Relaxed surfaces of Sr6MgHfB6O18 (R-3)

Miller indices refer to the conventional cell with roughly a = 12.1 Å, c = 9.2 Å. A slab's termination, or an adsorbate's site, needn't be the most stable one. Unless it was free, the lattice is the bulk crystal's, which may come from another functional.

A (3-2-12) slab (24 B, 4 Hf, 4 Mg, 72 O and 24 Sr atoms), relaxed in r2SCAN with the first 54 atoms held:
128
Lattice="9.3093 0 0 -3.1933 13.9325 0 0 0 27.4052" pbc="T T F"
Sr 4.845 2.483 11.572
O 3.209 4.66 11.631
O 5.521 5.179 11.72
B 6.4 10.733 11.746
O 2.083 10.957 11.833
O 1.05 13.901 11.816
O 6.082 12.045 11.95
Sr 3.72 13.123 11.926
B 8.222 1.734 12.125
Sr 1.495 0.055 12.208
Hf 1.597 3.521 12.2
Sr 1.699 6.987 12.191
Mg 0 10.488 12.2
B 4.281 5.309 12.275
Sr 5.589 7.852 12.474
O 3.227 8.93 12.45
O -1.05 7.074 12.584
O -2.083 10.018 12.567
O 6.981 1.864 12.68
B 2.909 10.242 12.654
O -0.016 2.382 12.769
Sr 7.657 4.56 12.828
B 0.944 13.179 12.97
O 4.008 6.127 13.336
O -0.119 12.371 13.262
O 2.729 2.344 13.446
O 1.078 4.813 13.711
O 3.576 10.918 13.694
O 1.926 13.387 13.959
O 4.774 3.36 14.143
O 0.646 9.605 14.069
B 3.71 2.552 14.435
Sr 6.306 11.172 14.577
O 4.67 13.349 14.636
O -2.327 13.867 14.725
B 1.745 5.489 14.751
O 6.737 5.713 14.838
O 5.705 8.658 14.821
Sr -0.935 7.88 14.932
O 1.428 6.802 14.955
B 0.374 10.423 15.13
Sr 6.353 1.744 15.197
Mg 4.655 5.244 15.205
Sr 2.956 8.744 15.214
Hf 3.058 12.21 15.205
B 8.935 0.065 15.28
Sr 0.935 2.608 15.479
O 7.882 3.686 15.456
O 3.605 1.83 15.589
O 2.572 4.775 15.572
B 7.564 4.998 15.66
O -0.867 10.553 15.685
O 1.446 11.071 15.775
Sr -0.19 13.248 15.833
O 3.809 1.426 8.065
O -1.129 9.257 8.077
O 5.234 10.437 8.186
O 7.665 0.517 8.261
O 3.776 5.859 8.385
Sr 2.664 3.784 8.551
O 0.814 10.574 8.716
B 4.824 1.923 8.756
O 0.822 2.166 8.801
O -0.463 5.338 8.804
Sr 0.385 7.569 8.817
B -0.509 10.315 8.776
B 6.648 0.052 8.996
B 3.767 7.074 8.971
Sr 5.95 12.579 8.982
O 4.988 3.218 9.144
O 5.016 7.731 9.097
Hf 6.377 9.257 9.135
Mg 8.285 2.02 9.338
Sr 6.135 5.399 9.285
Sr 0.653 13.063 9.345
O 5.683 0.985 9.471
O 2.658 7.666 9.527
O 3.342 12.715 9.492
Sr 3.112 10.103 9.604
O -1.398 11.014 9.589
O 1.674 0.089 9.72
B 1.561 1.442 9.678
B -0.438 4.61 9.937
O 7.847 3.719 10.241
O 7.361 7.643 10.431
O 2.211 2.188 10.71
O 0.545 4.786 10.925
O 5.589 10.004 10.865
O 8.485 0.923 11.059
O 0.109 8.622 11.159
B -0.986 7.813 11.419
B 5.641 7.918 15.986
O 4.545 7.109 16.246
O 8.673 0.876 16.346
O -0.935 5.727 16.54
O 4.11 10.946 16.48
O 2.443 13.543 16.695
O 6.603 8.088 16.974
O 6.117 12.013 17.164
B 5.093 11.121 17.468
B 6.286 0.357 17.727
O 6.174 1.71 17.685
O 6.053 4.717 17.816
Sr 1.543 5.628 17.801
O 2.165 0.814 17.935
O 1.313 3.016 17.914
O 1.997 8.065 17.878
Sr 4.001 2.668 18.061
Sr -1.48 10.332 18.12
Mg 5.679 13.711 18.068
Hf 7.587 6.475 18.27
O -0.362 8.001 18.309
O -0.333 12.514 18.262
B 1.2 1.746 18.409
Sr 8.014 3.153 18.423
B 0.888 8.657 18.434
B 5.164 5.416 18.63
Sr 4.269 8.162 18.588
O 5.118 10.393 18.601
O 3.833 13.565 18.604
B -0.169 13.808 18.649
O 3.841 5.157 18.689
Sr 1.991 11.947 18.854
O 0.879 9.873 19.02
O 0.183 1.281 19.144
O -0.579 5.294 19.219
O 4.039 0.373 19.34
O 5.784 6.475 19.328

A (11-20) slab (12 B, 2 Hf, 2 Mg, 36 O and 12 Sr atoms), relaxed in r2SCAN with the first 22 atoms held:
64
Lattice="7.6286 0 0 3.7317 8.4544 0 0 0 27.7494" pbc="T T F"
O 1.738 0.67 11.959
O 8.885 5.722 12.124
O 5.589 5.757 12.329
B 9.237 7.064 12.366
O 1.889 2.991 12.494
O 10.557 7.372 12.548
O 8.222 7.962 12.529
B 1.427 1.697 12.805
Sr 7.046 3.828 13.276
O 4.881 2.703 13.744
Sr 3.382 5.038 13.864
Sr 6.03 7.643 13.885
O 0.8 1.525 14.005
Sr 6.263 0.4 14.474
B 4.253 2.53 14.944
O 8.819 4.719 15.22
O 6.484 5.309 15.201
O 3.791 1.236 15.256
B 7.803 5.618 15.383
O 3.823 6.925 15.421
O 8.155 6.96 15.626
O 3.942 3.557 15.791
O 10.592 6.897 7.717
Sr 6.485 0.881 8.038
Sr 4.124 4.683 8.615
B 9.96 6.784 8.905
O 0.88 0.988 9.153
O 5.774 2.921 9.212
O 3.27 0.557 9.265
B 2.186 1.369 9.273
O 9.468 5.531 9.287
O 2.46 2.764 9.52
O 9.733 7.834 9.772
O 4.787 6.466 10.191
B 6.622 2.929 10.296
Sr 7.218 6.874 10.381
O 7.382 4.071 10.557
Hf 9.387 4.186 10.8
Mg 0.074 0 10.872
O 6.655 1.922 11.232
O 3.829 4.55 11.217
B 4.733 5.628 11.278
Sr 4.182 1.767 11.373
Sr 1.498 2.46 16.376
O 6.654 2.305 16.518
B 4.679 7.054 16.471
O 5.583 8.132 16.533
Hf 3.922 0.041 16.949
Mg 5.606 4.227 16.878
O 5.926 0.156 17.192
Sr 9.823 5.808 17.368
B 6.687 1.298 17.454
O 4.625 6.215 17.558
O 7.308 4.847 17.978
O 3.22 1.463 18.23
O 7.534 1.307 18.538
B 3.495 2.859 18.476
O 2.41 3.67 18.485
O 7.572 7.151 18.462
O 4.8 3.239 18.596
B 7.08 5.897 18.844
Sr 5.288 7.999 19.135
Sr 6.824 3.346 19.712
O 6.448 5.784 20.032

A (10-11) slab (12 B, 2 Hf, 2 Mg, 36 O and 12 Sr atoms), relaxed in r2SCAN with the first 23 atoms held:
64
Lattice="7.6286 0 0 -1.9484 7.3756 0 0 0 28.7404" pbc="T T F"
O 2.932 6.555 12.129
O 3.857 2.319 12.218
B 2.305 5.473 12.676
Sr 7.046 0.208 12.783
B 4.703 2.906 13.179
O 4.681 4.265 13.327
Sr -0.458 4.341 13.438
O 1.257 2.238 13.675
O 5.589 2.09 13.821
O 1.994 5.368 14.003
Sr 3.382 0.42 14.112
O -0.758 6.502 14.628
B 1.609 2.809 14.914
O 4.536 6.855 15.101
Mg 3.732 4.846 15.186
O 2.928 2.836 15.271
B -1.774 6.883 15.458
O 0.593 3.189 15.743
Sr 6.03 1.896 16.259
O 5.47 4.323 16.369
O 3.823 0.226 16.55
O 0.527 0.078 16.696
Sr 0.293 5.35 16.933
O 4.887 6.436 7.49
O 3.192 1.426 7.911
B 3.81 6.041 7.998
O 0.889 2.188 8.128
Mg 0.309 0.378 8.479
B 2.228 2.104 8.474
O 2.821 5.662 8.689
Sr 0.374 4.3 9.24
O -0.252 6.697 9.462
O 5.787 2.914 9.704
O 2.475 2.75 9.783
Sr 4.141 0.611 9.899
O 6.658 0.683 10.033
B 6.622 2.039 10.29
Sr 4.277 4.549 10.691
B -0.54 6.684 10.803
O -0.121 2.529 11.268
O -1.232 5.679 11.393
O 1.888 0.367 11.592
Hf 1.869 2.425 11.711
O 1.829 4.487 11.79
O 2.778 5.431 17.089
B 2.761 6.799 17.198
Sr 2.379 2.12 17.634
B 5.219 4.217 17.705
O 5.561 0.004 18.159
O 4.576 3.162 18.284
O 5.742 5.2 18.556
Hf 5.63 7.276 18.708
O -0.078 1.959 18.8
O 0.017 7.187 19.105
O 0.982 4.065 19.198
B 0.149 3.066 19.64
Sr 3.189 5.137 19.621
B 2.871 0.377 20.044
O 2.983 1.713 20.109
Sr 5.361 1.515 20.33
O 5.03 6.861 20.544
O -0.56 3.159 20.807
O 1.668 6.849 20.768
Sr -0.474 5.492 20.892

A (3-2-12) slab (36 B, 6 Hf, 6 Mg, 108 O and 36 Sr atoms), relaxed in r2SCAN with the first 66 atoms held:
192
Lattice="9.3093 0 0 -3.1933 13.9325 0 0 0 33.416" pbc="T T F"
O 1.078 4.813 13.711
O 3.576 10.918 13.694
O 1.926 13.387 13.959
O 4.774 3.36 14.143
O 0.646 9.605 14.069
B 3.71 2.552 14.435
Sr 6.306 11.172 14.577
O 4.67 13.349 14.636
O -2.327 13.867 14.725
B 1.745 5.489 14.751
O 6.737 5.713 14.838
O 5.705 8.658 14.821
Sr -0.935 7.88 14.932
O 1.428 6.802 14.955
B 0.374 10.423 15.13
Sr 6.353 1.744 15.197
Mg 4.655 5.244 15.205
Sr 2.956 8.744 15.214
Hf 3.058 12.21 15.205
B 8.935 0.065 15.28
Sr 0.935 2.608 15.479
O 7.882 3.686 15.456
O 3.605 1.83 15.589
O 2.572 4.775 15.572
B 7.564 4.998 15.66
O -0.867 10.553 15.685
O 1.446 11.071 15.775
Sr -0.19 13.248 15.833
B 5.599 7.936 15.975
O 8.663 0.883 16.341
O 4.536 7.128 16.268
O 4.19 11.033 16.452
O -1.078 5.674 16.7
O 2.54 13.502 16.716
O 6.58 8.143 16.964
O 5.301 4.361 17.075
O 6.235 12.049 17.148
B 5.172 11.241 17.441
Sr 1.652 5.928 17.583
O 0.016 8.105 17.641
O 2.328 8.624 17.731
B 6.4 0.246 17.756
O 2.083 0.469 17.844
O 1.05 3.414 17.827
Sr 3.72 2.636 17.937
O 6.082 1.558 17.96
B 5.029 5.179 18.136
Mg 0 0 18.211
Sr 7.61 3.5 18.219
Hf -1.597 6.966 18.211
Sr -1.495 10.433 18.202
B 1.087 8.754 18.286
Sr 2.396 11.297 18.484
O 0.034 12.375 18.461
O 5.066 10.519 18.595
O 4.033 13.463 18.578
O 3.788 5.309 18.691
B -0.284 13.687 18.665
O 6.1 5.827 18.78
Sr 4.464 8.005 18.839
B 0.944 2.692 18.981
O -0.119 1.884 19.273
O 0.815 9.572 19.347
O -0.464 5.789 19.457
O 3.576 0.43 19.705
O 7.194 8.258 19.722
O 3.796 1.456 8.044
O -1.165 9.22 8.006
O 5.189 10.459 8.18
O 7.629 0.549 8.315
O 3.735 5.874 8.439
Sr 2.673 3.761 8.454
O 0.773 10.557 8.628
B -0.557 10.312 8.661
B 4.801 1.934 8.767
O 0.816 2.184 8.823
O -0.461 5.37 8.772
Sr 0.394 7.596 8.817
B 6.607 0.071 9.036
B 3.758 7.091 9.023
O 5.014 7.74 9.108
Hf 6.361 9.288 9.104
Sr 5.91 12.609 9.053
O 4.979 3.227 9.158
Sr 6.131 5.404 9.298
Sr 0.604 13.047 9.342
Mg 8.284 2.035 9.388
O -1.458 11.037 9.431
O 5.62 0.982 9.495
Sr 3.078 10.163 9.502
O 3.303 12.727 9.515
O 2.669 7.698 9.607
B 1.567 1.461 9.691
O 1.656 0.111 9.758
B -0.409 4.652 9.908
O 7.887 3.766 10.249
O 7.39 7.694 10.394
O 2.256 2.217 10.691
O 0.608 4.844 10.87
O 5.572 10.02 10.873
O 8.436 0.932 11.098
O 0.151 8.604 11.172
B -0.977 7.835 11.4
Sr 4.831 2.443 11.614
O 3.292 4.642 11.717
O 5.579 5.247 11.733
B 6.361 10.795 11.73
O 2.141 10.877 11.782
O 1.061 13.848 11.787
O 6.034 12.111 11.896
Sr 3.669 13.093 12
Hf 1.641 3.57 12.133
B 8.211 1.767 12.161
Sr 1.783 7.008 12.161
Sr 1.472 0.089 12.269
B 4.348 5.328 12.325
Mg 0.078 10.353 12.311
Sr 5.622 7.916 12.425
O -2.002 10.155 12.498
O -1.109 7.124 12.573
O 3.239 8.867 12.6
B 2.949 10.186 12.65
O 6.983 1.903 12.727
O -0.003 2.436 12.721
Sr 7.706 4.623 12.829
B 0.952 13.15 12.948
O -0.093 12.312 13.216
O 2.72 2.358 13.448
O 4.067 6.155 13.371
O 1.935 2.886 19.968
O -2.606 13.022 20.045
O 1.555 6.864 20.2
B 0.51 6.026 20.468
Sr 6.258 0.62 20.587
O 4.657 2.808 20.695
O 6.981 3.341 20.689
B -1.487 8.99 20.766
O -1.778 10.309 20.816
O 2.571 12.052 20.843
O 3.463 9.021 20.918
Sr 5.149 11.26 20.991
Sr 3.183 5.155 21.147
Mg 1.384 8.823 21.105
B -2.887 13.848 21.091
Hf 3.013 1.674 21.283
B 5.752 3.477 21.255
Sr -0.322 12.169 21.255
Sr 7.101 6.083 21.416
O 4.737 7.065 21.52
O 0.401 5.329 21.629
O -0.68 8.299 21.634
O 1.362 0.601 21.699
B 4.41 8.381 21.686
O 5.192 13.93 21.683
Sr -0.176 2.801 21.802
B 2.439 11.342 22.016
O 1.31 10.573 22.244
O 5.528 4.312 22.318
O 4.047 0.399 22.546
O 5.199 9.156 22.543
O 2.399 3.027 22.725
O 3.381 11.482 23.022
O 6.077 1.478 23.167
B 5.063 0.592 23.508
B 3.088 3.783 23.725
O 2.998 5.133 23.658
O -1.208 11.478 23.809
O -0.965 4.262 23.921
O 7.468 6.45 23.901
Sr -1.616 9.013 23.914
Mg 5.68 3.209 24.028
O 2.92 8.139 23.986
Sr 0.857 6.13 24.074
Sr 4.639 13.773 24.118
O -0.324 2.017 24.258
Hf 4.409 9.888 24.312
O 5.757 11.437 24.308
B 7.357 5.173 24.38
Sr 4.861 6.567 24.363
B -2.296 12.085 24.393
O 3.839 3.06 24.593
B -0.146 3.31 24.649
Sr 1.067 11.58 24.599
O 1.922 13.807 24.644
O 0.689 8.62 24.788
B 2.018 8.864 24.755
Sr 1.981 1.483 24.962
O -2.273 13.302 24.977
O 6.335 4.695 25.101
O 5.582 8.718 25.236
O 0.859 3.788 25.372
O 2.626 9.956 25.41
